Relaxed crystal structures

Ca19Ag8N7 (Fm-3m), relaxed in r2SCAN:
{"group": "Fm-3m", "cell": {"a": 14.475}, "sites": [["Ca", "4a", 0, 0, 0], ["Ca", "24e", 0.3349, 0, 0], ["Ca", "48h", 0, 0.1648, 0.1648], ["Ag", "32f", 0.3223, 0.3223, 0.3223], ["N", "4b", 0.5, 0.5, 0.5], ["N", "24e", 0.174, 0, 0]]}
